Relaxed crystal structures

NaHf5N6 (C2/m), relaxed in r2SCAN:
{"group": "C2/m", "cell": {"a": 5.554, "b": 9.595, "c": 5.546, "beta": 109.46}, "sites": [["Na", "2a", 0, 0, 0], ["Hf", "2d", 0, 0.5, 0.5], ["Hf", "4g", 0, 0.3338, 0], ["Hf", "4h", 0, 0.1619, 0.5], ["N", "4i", 0.259, 0, 0.7473], ["N", "8j", 0.2412, 0.3278, 0.7408]]}

HfN (Fm-3m), relaxed in LDA:
{"group": "Fm-3m", "cell": {"a": 4.468}, "sites": [["Hf", "4a", 0, 0, 0], ["N", "4b", 0.5, 0.5, 0.5]]}

Hf5TaN3 (C2/m), relaxed in r2SCAN:
{"group": "C2/m", "cell": {"a": 9.817, "b": 7.537, "c": 8.077, "beta": 115.42}, "sites": [["Ta", "4i", 0.0985, 0, 0.3053], ["Hf", "4g", 0, 0.2931, 0], ["Hf", "4i", 0.2336, 0, 0.0307], ["Hf", "4i", 0.4327, 0, 0.6365], ["Hf", "8j", 0.168, 0.2055, 0.6643], ["N", "2a", 0, 0, 0], ["N", "2c", 0, 0, 0.5], ["N", "4i", 0.3333, 0, 0.8331], ["N", "4i", 0.3298, 0, 0.3314]]}
